Relaxed structures from a DFT study of Mo(CH2CHCH2)Cp(CO)2 adsorbed on Mo(110) precovered with 4.6 NH per nm²

They can include metastable forms and reference structures, such as a clean host or a free molecule. Learned potentials proposed many of the starting structures, and made any amorphous part.

A slab (C10H18Mo101N8O2), relaxed in rev-vdW-DF2 with the first 50 atoms held:
139
Lattice="13.6343 0 0 -4.5448 12.8545 0 0 0 25" pbc="T T F"
Mo 0 0 6
Mo 2.727 0 6
Mo 5.454 0 6
Mo 8.181 0 6
Mo 10.907 0 6
Mo -0.909 2.571 6
Mo 1.818 2.571 6
Mo 4.545 2.571 6
Mo 7.272 2.571 6
Mo 9.998 2.571 6
Mo -1.818 5.142 6
Mo 0.909 5.142 6
Mo 3.636 5.142 6
Mo 6.363 5.142 6
Mo 9.089 5.142 6
Mo -2.727 7.713 6
Mo 0 7.713 6
Mo 2.727 7.713 6
Mo 5.454 7.713 6
Mo 8.181 7.713 6
Mo -3.636 10.284 6
Mo -0.909 10.284 6
Mo 1.818 10.284 6
Mo 4.545 10.284 6
Mo 7.272 10.284 6
Mo 0.909 1.286 8.226
Mo 3.636 1.286 8.226
Mo 6.363 1.286 8.226
Mo 9.089 1.286 8.226
Mo 11.816 1.286 8.226
Mo 0 3.856 8.226
Mo 2.727 3.856 8.226
Mo 5.454 3.856 8.226
Mo 8.181 3.856 8.226
Mo 10.907 3.856 8.226
Mo -0.909 6.427 8.226
Mo 1.818 6.427 8.226
Mo 4.545 6.427 8.226
Mo 7.272 6.427 8.226
Mo 9.999 6.427 8.226
Mo -1.818 8.998 8.226
Mo 0.909 8.998 8.226
Mo 3.636 8.998 8.226
Mo 6.363 8.998 8.226
Mo 9.089 8.998 8.226
Mo -2.727 11.569 8.226
Mo 0 11.569 8.226
Mo 2.727 11.569 8.226
Mo 5.454 11.569 8.226
Mo 8.181 11.569 8.226
Mo 5.457 0.01 10.402
Mo 8.159 0.018 10.414
Mo 7.222 2.581 10.447
Mo 9.945 2.554 10.43
Mo 3.617 5.139 10.406
Mo -2.709 7.713 10.374
Mo 0.016 7.726 10.434
Mo 5.488 7.727 10.437
Mo 6.372 12.829 10.439
Mo 0.002 0.005 10.461
Mo 2.721 0.01 10.486
Mo 1.769 2.571 10.453
Mo 4.487 2.583 10.495
Mo 12.706 2.569 10.502
Mo -1.798 5.144 10.461
Mo 6.318 5.114 10.46
Mo 9.073 5.127 10.458
Mo 0.916 5.164 10.481
Mo 2.75 7.713 10.507
Mo 8.191 7.731 10.452
Mo -3.626 10.307 10.459
Mo -0.886 10.276 10.452
Mo 1.824 10.294 10.494
Mo 4.577 10.281 10.492
Mo 7.28 10.28 10.453
Mo 3.671 1.23 12.64
Mo 6.326 1.277 12.59
Mo 9.094 1.252 12.55
Mo 11.711 1.363 12.643
Mo 10.74 3.836 12.612
Mo 1.894 6.365 12.595
Mo 7.329 6.372 12.574
Mo -0.892 6.494 12.647
Mo 10.092 6.497 12.583
Mo -1.815 8.974 12.615
Mo 9.197 8.951 12.629
Mo 2.707 11.572 12.646
Mo -0.04 11.658 12.623
Mo 5.441 11.66 12.609
Mo 2.514 3.718 12.684
Mo 5.283 4.02 12.668
Mo 4.706 6.631 12.678
Mo 0.91 9.008 12.735
Mo 3.68 9.057 12.666
Mo -2.71 11.523 12.656
Mo 8.213 11.591 12.699
Mo 0.86 1.257 12.798
Mo 8.023 3.819 12.816
Mo -0.095 3.915 12.78
Mo 6.47 9.063 12.854
N 3.602 5.185 13.731
N -0.572 2.275 13.949
N 2.327 9.969 13.937
N -0.63 10.109 13.881
N 2.392 2.102 14.002
C 11.252 5.253 14.046
N 4.957 8.198 14.043
N 6.732 10.815 13.974
N -3.992 12.403 14.003
C 8.527 7.223 14.056
C 7.832 2.024 14.314
O -1.047 5.258 14.389
O 8.167 8.48 14.443
H 6.885 1.433 14.6
H 8.685 1.428 14.736
C 6.442 4.012 14.675
H 5.601 3.27 14.804
H 3.599 5.189 14.762
C 7.753 3.391 14.945
Mo 9.36 5.501 14.913
H -0.705 10.163 14.903
H 2.387 2.097 15.029
H -0.699 2.348 14.966
H 2.234 10.058 14.955
H 6.768 10.824 15
H -3.985 12.392 15.029
H 4.915 8.201 15.069
H 6.255 4.951 15.211
H 8.204 3.441 15.939
H 10.432 8.016 16.156
H -1.74 5.776 16.548
C 10.06 7.059 16.515
C 10.825 5.875 16.71
C 8.695 6.758 16.823
H 7.867 7.458 16.75
C 9.937 4.838 17.119
C 8.622 5.401 17.208
H 10.22 3.813 17.351
H 7.713 4.875 17.493

A slab (C10H18Mo101N8O2), relaxed in rev-vdW-DF2 with the first 50 atoms held:
139
Lattice="13.6343 0 0 -4.5448 12.8545 0 0 0 25" pbc="T T F"
Mo 0 0 6
Mo 2.727 0 6
Mo 5.454 0 6
Mo 8.181 0 6
Mo 10.907 0 6
Mo -0.909 2.571 6
Mo 1.818 2.571 6
Mo 4.545 2.571 6
Mo 7.272 2.571 6
Mo 9.998 2.571 6
Mo -1.818 5.142 6
Mo 0.909 5.142 6
Mo 3.636 5.142 6
Mo 6.363 5.142 6
Mo 9.089 5.142 6
Mo -2.727 7.713 6
Mo 0 7.713 6
Mo 2.727 7.713 6
Mo 5.454 7.713 6
Mo 8.181 7.713 6
Mo -3.636 10.284 6
Mo -0.909 10.284 6
Mo 1.818 10.284 6
Mo 4.545 10.284 6
Mo 7.272 10.284 6
Mo 0.909 1.286 8.226
Mo 3.636 1.286 8.226
Mo 6.363 1.286 8.226
Mo 9.089 1.286 8.226
Mo 11.816 1.286 8.226
Mo 0 3.856 8.226
Mo 2.727 3.856 8.226
Mo 5.454 3.856 8.226
Mo 8.181 3.856 8.226
Mo 10.907 3.856 8.226
Mo -0.909 6.427 8.226
Mo 1.818 6.427 8.226
Mo 4.545 6.427 8.226
Mo 7.272 6.427 8.226
Mo 9.999 6.427 8.226
Mo -1.818 8.998 8.226
Mo 0.909 8.998 8.226
Mo 3.636 8.998 8.226
Mo 6.363 8.998 8.226
Mo 9.089 8.998 8.226
Mo -2.727 11.569 8.226
Mo 0 11.569 8.226
Mo 2.727 11.569 8.226
Mo 5.454 11.569 8.226
Mo 8.181 11.569 8.226
Mo 8.182 0.002 10.441
Mo 10.917 0.021 10.405
Mo 1.774 2.55 10.443
Mo 4.535 2.597 10.423
Mo 9.97 2.559 10.424
Mo -1.788 5.118 10.445
Mo 3.611 5.135 10.425
Mo -2.702 7.726 10.439
Mo 0.015 7.712 10.441
Mo 2.712 7.69 10.421
Mo 4.539 10.3 10.44
Mo 9.984 10.268 10.365
Mo -1.82 12.852 10.424
Mo 13.624 0.012 10.492
Mo -0.909 2.584 10.485
Mo 7.235 2.586 10.457
Mo 0.894 5.144 10.473
Mo 9.091 5.127 10.459
Mo 6.347 5.159 10.523
Mo 5.476 7.745 10.453
Mo 8.19 7.725 10.513
Mo -0.893 10.292 10.496
Mo 1.833 10.295 10.485
Mo 7.275 10.307 10.475
Mo 0.911 12.843 10.484
Mo 9.041 1.297 12.531
Mo 6.337 1.321 12.583
Mo 3.669 1.365 12.616
Mo 2.594 3.758 12.611
Mo 10.801 3.781 12.587
Mo 1.996 6.363 12.589
Mo 10.124 6.407 12.574
Mo 3.546 8.934 12.598
Mo -1.894 9.057 12.583
Mo -2.78 11.503 12.62
Mo 8.248 11.502 12.606
Mo 1.003 1.236 12.677
Mo 11.791 1.277 12.711
Mo 5.285 3.96 12.676
Mo -0.824 6.459 12.699
Mo 4.652 6.654 12.681
Mo 0.909 8.963 12.713
Mo 6.252 9.093 12.69
Mo 2.744 11.498 12.695
Mo -0.072 11.659 12.671
Mo 5.474 11.748 12.665
Mo -0.056 3.819 12.796
Mo 8.065 3.868 12.817
Mo 7.399 6.457 12.756
Mo 9.092 8.999 12.752
N 3.629 5.168 13.739
N 4.575 10.252 13.83
N -0.584 8.149 13.925
N 1.226 10.697 13.934
N -1.782 12.827 13.853
N -0.357 2.114 13.973
N 6.047 7.435 13.984
N 6.98 12.442 13.954
C 11.339 5.141 14.061
C 8.85 7.162 14.234
C 7.846 2.031 14.335
O -0.965 5.137 14.398
H 6.884 1.464 14.609
C 6.492 4.068 14.636
H 5.635 3.334 14.747
O 8.824 8.386 14.723
H 8.678 1.435 14.786
H 3.589 5.153 14.767
C 7.775 3.41 14.945
H 4.586 10.201 14.857
H -1.794 12.844 14.877
H -0.411 2.1 14.998
Mo 9.49 5.348 14.968
H 6.056 7.567 15.004
H -0.572 8.108 14.952
H 1.258 10.636 14.958
H 7.033 12.427 14.98
H 6.302 5 15.184
H 8.162 3.442 15.965
H 10.907 7.636 16.3
H -1.578 5.203 16.604
C 10.416 6.724 16.632
C 11.012 5.441 16.782
C 9.028 6.603 16.945
H 8.306 7.414 16.909
C 9.996 4.524 17.161
H 10.138 3.461 17.347
C 8.769 5.255 17.277
H 7.799 4.849 17.555

A slab (C10H18Mo101N8O2), relaxed in rev-vdW-DF2 with the first 50 atoms held:
139
Lattice="13.6343 0 0 -4.5448 12.8545 0 0 0 25" pbc="T T F"
Mo 0 0 6
Mo 2.727 0 6
Mo 5.454 0 6
Mo 8.181 0 6
Mo 10.907 0 6
Mo -0.909 2.571 6
Mo 1.818 2.571 6
Mo 4.545 2.571 6
Mo 7.272 2.571 6
Mo 9.998 2.571 6
Mo -1.818 5.142 6
Mo 0.909 5.142 6
Mo 3.636 5.142 6
Mo 6.363 5.142 6
Mo 9.089 5.142 6
Mo -2.727 7.713 6
Mo 0 7.713 6
Mo 2.727 7.713 6
Mo 5.454 7.713 6
Mo 8.181 7.713 6
Mo -3.636 10.284 6
Mo -0.909 10.284 6
Mo 1.818 10.284 6
Mo 4.545 10.284 6
Mo 7.272 10.284 6
Mo 0.909 1.286 8.226
Mo 3.636 1.286 8.226
Mo 6.363 1.286 8.226
Mo 9.089 1.286 8.226
Mo 11.816 1.286 8.226
Mo 0 3.856 8.226
Mo 2.727 3.856 8.226
Mo 5.454 3.856 8.226
Mo 8.181 3.856 8.226
Mo 10.907 3.856 8.226
Mo -0.909 6.427 8.226
Mo 1.818 6.427 8.226
Mo 4.545 6.427 8.226
Mo 7.272 6.427 8.226
Mo 9.999 6.427 8.226
Mo -1.818 8.998 8.226
Mo 0.909 8.998 8.226
Mo 3.636 8.998 8.226
Mo 6.363 8.998 8.226
Mo 9.089 8.998 8.226
Mo -2.727 11.569 8.226
Mo 0 11.569 8.226
Mo 2.727 11.569 8.226
Mo 5.454 11.569 8.226
Mo 8.181 11.569 8.226
Mo 13.596 0.027 10.429
Mo 7.264 2.557 10.448
Mo 3.626 5.131 10.38
Mo 0.91 5.172 10.445
Mo -2.704 7.732 10.427
Mo 7.283 10.261 10.374
Mo 0.901 12.845 10.401
Mo 6.376 12.819 10.399
Mo 2.687 0.042 10.495
Mo 9.994 2.53 10.475
Mo -0.906 2.572 10.485
Mo 1.796 2.612 10.459
Mo 4.529 2.563 10.467
Mo -1.792 5.114 10.461
Mo 6.38 5.108 10.475
Mo 9.101 5.1 10.507
Mo 2.747 7.723 10.463
Mo 5.465 7.691 10.455
Mo 8.213 7.679 10.489
Mo 0.012 7.761 10.469
Mo -0.918 10.328 10.496
Mo 1.843 10.292 10.486
Mo 4.561 10.277 10.457
Mo 9.986 10.308 10.452
Mo 3.637 12.836 10.464
Mo 9.148 1.197 12.543
Mo 3.683 1.294 12.613
Mo 6.359 1.265 12.597
Mo 5.447 3.92 12.639
Mo 4.601 6.318 12.614
Mo 10.122 6.396 12.577
Mo 1.988 6.466 12.635
Mo 6.439 8.989 12.57
Mo 8.06 11.386 12.583
Mo 5.399 11.484 12.645
Mo 2.625 11.557 12.622
Mo -2.909 11.719 12.639
Mo 11.829 1.043 12.683
Mo 0.849 1.549 12.705
Mo 10.958 3.685 12.66
Mo 2.734 3.929 12.659
Mo -0.867 6.622 12.669
Mo 9.097 8.931 12.723
Mo 0.936 9.002 12.724
Mo -1.894 9.159 12.687
Mo -0.054 11.602 12.679
Mo 8.139 3.79 12.847
Mo 0.075 4.189 12.757
Mo 7.328 6.426 12.771
Mo 3.728 8.934 12.771
N -0.909 2.626 13.721
N -4.495 12.74 13.764
N 2.412 2.285 13.925
N 5.504 7.685 13.868
N -0.562 8.226 13.942
N 3.971 10.702 13.941
N -1.551 10.852 13.915
C 11.365 5.209 14.046
N 2.248 8.057 13.981
C 8.781 7.14 14.21
C 7.894 1.949 14.314
O -0.948 5.346 14.396
H 6.938 1.362 14.588
H 8.742 1.343 14.733
C 6.54 3.966 14.675
O 8.835 8.371 14.709
H 12.694 2.654 14.751
H 5.664 3.26 14.79
H 9.097 12.718 14.792
H 2.42 2.34 14.95
Mo 9.511 5.327 14.949
H 5.543 7.703 14.894
H -1.455 10.734 14.931
C 7.825 3.304 14.96
H 2.232 7.976 15.005
H -0.455 8.108 14.957
H 3.99 10.703 14.967
H 6.367 4.899 15.225
H 8.246 3.338 15.966
H -2.658 7.571 16.287
H -1.57 5.118 16.614
C 10.459 6.675 16.62
C 11.023 5.376 16.779
C 9.067 6.587 16.921
H 8.364 7.414 16.878
C 9.985 4.487 17.155
H 10.099 3.421 17.344
C 8.772 5.243 17.251
H 7.79 4.859 17.517

A slab (C10H18Mo101N8O2), relaxed in rev-vdW-DF2 with the first 50 atoms held:
139
Lattice="13.6343 0 0 -4.5448 12.8545 0 0 0 25" pbc="T T F"
Mo 0 0 6
Mo 2.727 0 6
Mo 5.454 0 6
Mo 8.181 0 6
Mo 10.907 0 6
Mo -0.909 2.571 6
Mo 1.818 2.571 6
Mo 4.545 2.571 6
Mo 7.272 2.571 6
Mo 9.998 2.571 6
Mo -1.818 5.142 6
Mo 0.909 5.142 6
Mo 3.636 5.142 6
Mo 6.363 5.142 6
Mo 9.089 5.142 6
Mo -2.727 7.713 6
Mo 0 7.713 6
Mo 2.727 7.713 6
Mo 5.454 7.713 6
Mo 8.181 7.713 6
Mo -3.636 10.284 6
Mo -0.909 10.284 6
Mo 1.818 10.284 6
Mo 4.545 10.284 6
Mo 7.272 10.284 6
Mo 0.909 1.286 8.226
Mo 3.636 1.286 8.226
Mo 6.363 1.286 8.226
Mo 9.089 1.286 8.226
Mo 11.816 1.286 8.226
Mo 0 3.856 8.226
Mo 2.727 3.856 8.226
Mo 5.454 3.856 8.226
Mo 8.181 3.856 8.226
Mo 10.907 3.856 8.226
Mo -0.909 6.427 8.226
Mo 1.818 6.427 8.226
Mo 4.545 6.427 8.226
Mo 7.272 6.427 8.226
Mo 9.999 6.427 8.226
Mo -1.818 8.998 8.226
Mo 0.909 8.998 8.226
Mo 3.636 8.998 8.226
Mo 6.363 8.998 8.226
Mo 9.089 8.998 8.226
Mo -2.727 11.569 8.226
Mo 0 11.569 8.226
Mo 2.727 11.569 8.226
Mo 5.454 11.569 8.226
Mo 8.181 11.569 8.226
Mo 8.182 0.002 10.441
Mo 10.917 0.021 10.405
Mo 1.774 2.55 10.443
Mo 4.536 2.597 10.422
Mo 9.97 2.558 10.424
Mo -1.788 5.118 10.445
Mo 3.611 5.135 10.425
Mo -2.702 7.726 10.44
Mo 0.015 7.712 10.441
Mo 2.712 7.69 10.421
Mo 4.539 10.3 10.441
Mo 9.984 10.268 10.365
Mo -1.82 12.852 10.424
Mo 13.624 0.012 10.492
Mo -0.908 2.584 10.484
Mo 7.235 2.586 10.457
Mo 0.895 5.143 10.473
Mo 9.092 5.127 10.459
Mo 6.348 5.159 10.524
Mo 5.477 7.745 10.454
Mo 8.19 7.725 10.514
Mo -0.892 10.292 10.496
Mo 1.833 10.295 10.485
Mo 7.275 10.307 10.475
Mo 0.911 12.842 10.484
Mo 9.041 1.297 12.532
Mo 6.337 1.321 12.582
Mo 3.669 1.365 12.615
Mo 2.593 3.757 12.611
Mo 10.801 3.78 12.585
Mo 1.997 6.363 12.588
Mo 10.124 6.406 12.574
Mo 3.546 8.932 12.599
Mo -1.894 9.057 12.583
Mo -2.78 11.503 12.621
Mo 8.249 11.502 12.607
Mo 1.003 1.236 12.677
Mo 11.792 1.277 12.711
Mo 5.283 3.961 12.675
Mo -0.823 6.46 12.698
Mo 4.653 6.655 12.682
Mo 0.909 8.963 12.712
Mo 6.253 9.093 12.69
Mo 2.745 11.497 12.695
Mo -0.071 11.659 12.671
Mo 5.475 11.748 12.665
Mo -0.056 3.819 12.797
Mo 8.066 3.867 12.816
Mo 7.4 6.457 12.758
Mo 9.093 8.999 12.754
N 3.628 5.168 13.738
N 4.572 10.254 13.829
N -0.583 8.149 13.925
N 1.228 10.696 13.934
N -1.78 12.826 13.853
N -0.357 2.114 13.974
N 6.049 7.435 13.986
N 6.981 12.442 13.955
C 11.341 5.139 14.057
C 8.855 7.157 14.238
C 7.843 2.032 14.336
O -0.964 5.139 14.397
H 6.881 1.464 14.608
C 6.489 4.071 14.632
H 5.631 3.337 14.741
O 8.833 8.383 14.724
H 8.675 1.436 14.789
H 3.588 5.153 14.766
C 7.77 3.411 14.947
H 4.583 10.203 14.856
H -1.792 12.843 14.877
H -0.41 2.098 14.999
Mo 9.493 5.341 14.968
H 6.059 7.567 15.005
H -0.567 8.109 14.951
H 1.259 10.635 14.958
H 7.035 12.427 14.98
H 6.299 5.004 15.178
H 8.146 3.444 15.97
H -2.617 7.558 16.306
H -1.584 5.075 16.611
C 10.482 6.671 16.635
C 11.017 5.36 16.786
C 9.089 6.614 16.943
H 8.407 7.458 16.907
C 9.96 4.492 17.163
H 10.051 3.424 17.347
C 8.766 5.278 17.27
H 7.776 4.917 17.544

A slab (C10H18Mo101N8O2), relaxed in rev-vdW-DF2 with the first 50 atoms held:
139
Lattice="13.6343 0 0 -4.5448 12.8545 0 0 0 25" pbc="T T F"
Mo 0 0 6
Mo 2.727 0 6
Mo 5.454 0 6
Mo 8.181 0 6
Mo 10.907 0 6
Mo -0.909 2.571 6
Mo 1.818 2.571 6
Mo 4.545 2.571 6
Mo 7.272 2.571 6
Mo 9.998 2.571 6
Mo -1.818 5.142 6
Mo 0.909 5.142 6
Mo 3.636 5.142 6
Mo 6.363 5.142 6
Mo 9.089 5.142 6
Mo -2.727 7.713 6
Mo 0 7.713 6
Mo 2.727 7.713 6
Mo 5.454 7.713 6
Mo 8.181 7.713 6
Mo -3.636 10.284 6
Mo -0.909 10.284 6
Mo 1.818 10.284 6
Mo 4.545 10.284 6
Mo 7.272 10.284 6
Mo 0.909 1.286 8.226
Mo 3.636 1.286 8.226
Mo 6.363 1.286 8.226
Mo 9.089 1.286 8.226
Mo 11.816 1.286 8.226
Mo 0 3.856 8.226
Mo 2.727 3.856 8.226
Mo 5.454 3.856 8.226
Mo 8.181 3.856 8.226
Mo 10.907 3.856 8.226
Mo -0.909 6.427 8.226
Mo 1.818 6.427 8.226
Mo 4.545 6.427 8.226
Mo 7.272 6.427 8.226
Mo 9.999 6.427 8.226
Mo -1.818 8.998 8.226
Mo 0.909 8.998 8.226
Mo 3.636 8.998 8.226
Mo 6.363 8.998 8.226
Mo 9.089 8.998 8.226
Mo -2.727 11.569 8.226
Mo 0 11.569 8.226
Mo 2.727 11.569 8.226
Mo 5.454 11.569 8.226
Mo 8.181 11.569 8.226
Mo 0 0.01 10.448
Mo 8.178 0.027 10.404
Mo 7.223 2.579 10.444
Mo 9.951 2.56 10.429
Mo 3.618 5.134 10.406
Mo -2.691 7.71 10.384
Mo 0.017 7.7 10.415
Mo 0.918 12.84 10.417
Mo 6.378 12.833 10.434
Mo 1.774 2.562 10.454
Mo 4.491 2.567 10.503
Mo 12.71 2.569 10.501
Mo -1.798 5.135 10.459
Mo 0.921 5.144 10.477
Mo 6.314 5.117 10.461
Mo 9.076 5.13 10.456
Mo 2.766 7.704 10.498
Mo 5.479 7.738 10.456
Mo 8.189 7.732 10.454
Mo -3.627 10.302 10.456
Mo -0.882 10.275 10.48
Mo 1.827 10.297 10.459
Mo 4.576 10.282 10.498
Mo 7.277 10.281 10.453
Mo -1.809 12.846 10.499
Mo 9.108 1.265 12.547
Mo 3.711 1.193 12.63
Mo 6.332 1.282 12.587
Mo 11.726 1.367 12.641
Mo 10.749 3.842 12.608
Mo 1.919 6.337 12.606
Mo 7.33 6.382 12.573
Mo 10.097 6.496 12.58
Mo 0.972 8.829 12.624
Mo 9.184 8.945 12.611
Mo -1.764 8.984 12.639
Mo 2.783 11.615 12.614
Mo 5.447 11.663 12.625
Mo 2.528 3.688 12.688
Mo 5.284 4.022 12.658
Mo -0.886 6.478 12.669
Mo 4.707 6.67 12.692
Mo 3.61 9.105 12.685
Mo -2.731 11.513 12.653
Mo 0.069 11.517 12.725
Mo 8.201 11.594 12.694
Mo 0.874 1.24 12.797
Mo 8.029 3.833 12.809
Mo -0.082 3.902 12.783
Mo 6.455 9.076 12.871
N 3.617 5.182 13.718
N 1.69 10.352 13.845
N -1.367 10.578 13.927
N 2.428 2.063 13.991
N -0.552 2.263 13.952
N 4.905 8.244 14.049
N 6.732 10.819 13.995
N -4.012 12.397 14.006
C 11.246 5.255 14.055
C 8.524 7.229 14.058
C 7.846 2.047 14.315
O -1.054 5.244 14.4
O 8.176 8.488 14.445
H 6.903 1.454 14.602
H 8.7 1.458 14.742
C 6.446 4.033 14.659
H 3.613 5.186 14.749
H 5.607 3.286 14.787
C 7.757 3.418 14.942
Mo 9.357 5.504 14.915
H 1.736 10.31 14.87
H -1.292 10.487 14.946
H 2.431 2.069 15.018
H -0.68 2.328 14.97
H 6.762 10.825 15.021
H -4.014 12.39 15.033
H 4.869 8.229 15.075
H 6.252 4.972 15.194
H 8.185 3.464 15.946
H 10.481 8 16.154
C 10.084 7.054 16.515
H -1.745 5.732 16.565
C 10.821 5.855 16.72
H 7.899 7.503 16.733
C 8.711 6.785 16.813
C 9.909 4.839 17.126
C 8.604 5.431 17.201
H 10.167 3.809 17.362
H 7.681 4.926 17.476
